Relaxed structures: K2Au2ZrTe4

The Zr and Au atoms of K2Au2ZrTe4 were arranged in different patterns on the sites that they share. All patterns used one cell of 18 atoms with 6 of these sites, and the atoms and the lattice relaxed.

K2Au2ZrTe4 (C222), C222 order with 100% unlike pairs, relaxed in PBEsol (GPAW):
{"group": "C222", "cell": {"a": 6.299, "b": 14.289, "c": 6.296}, "sites": [["Au", "2a", 0, 0, 0], ["Au", "2c", 0, 0.5, 0.5], ["K", "4k", 0.25, 0.25, 0.2489], ["Te", "8l", 0.2497, 0.3862, 0.7506], ["Zr", "2b", 0, 0.5, 0]]}

K2Au2ZrTe4 (C222), C222 order with 100% unlike pairs, relaxed in r2SCAN (VASP):
{"group": "C222", "cell": {"a": 6.365, "b": 14.686, "c": 6.36}, "sites": [["Au", "2a", 0, 0, 0], ["Au", "2c", 0, 0.5, 0.5], ["K", "4k", 0.25, 0.25, 0.2495], ["Te", "8l", 0.2481, 0.3881, 0.752], ["Zr", "2b", 0, 0.5, 0]]}

K2Au2ZrTe4 (P2), C222 order with 50% unlike pairs, relaxed in PBEsol (GPAW):
{"group": "P2", "cell": {"a": 6.057, "b": 6.313, "c": 7.934, "beta": 112.42}, "sites": [["Au", "1a", 0, 0, 0], ["Au", "1c", 0.5, 0, 0], ["K", "1b", 0, 0.225, 0.5], ["K", "1d", 0.5, 0.775, 0.5], ["Te", "2e", 0.1291, 0.7363, 0.7694], ["Te", "2e", 0.3595, 0.2637, 0.2306], ["Zr", "1c", 0.5, 0.5, 0]]}

K2Au2ZrTe4 (P2), C222 order with 50% unlike pairs, relaxed in r2SCAN (VASP):
{"group": "P2", "cell": {"a": 6.118, "b": 6.399, "c": 8.12, "beta": 112.12}, "sites": [["Au", "1a", 0, 0.0003, 0], ["Au", "1c", 0.5, 0, 0], ["K", "1b", 0, 0.2278, 0.5], ["K", "1d", 0.5, 0.772, 0.5], ["Te", "2e", 0.1337, 0.7374, 0.7729], ["Te", "2e", 0.3609, 0.2625, 0.2272], ["Zr", "1c", 0.5, 0.5, 0]]}

K2Au2ZrTe4 (C2), relaxed in r2SCAN (VASP):
{"group": "C2", "cell": {"a": 12.396, "b": 13.132, "c": 8.188, "beta": 111.09}, "sites": [["Au", "2a", 0, 0.0643, 0], ["Au", "2a", 0, 0.2699, 0], ["Au", "4c", 0.1941, 0.722, 0.8596], ["K", "2b", 0, 0.1376, 0.5], ["K", "2b", 0, 0.6128, 0.5], ["K", "4c", 0.2459, 0.3571, 0.4821], ["Te", "4c", 0.0612, 0.8882, 0.773], ["Te", "4c", 0.0656, 0.3779, 0.7722], ["Te", "4c", 0.1775, 0.6311, 0.1751], ["Te", "4c", 0.1889, 0.1003, 0.276], ["Zr", "2a", 0, 0.491, 0], ["Zr", "2a", 0, 0.7712, 0]]}
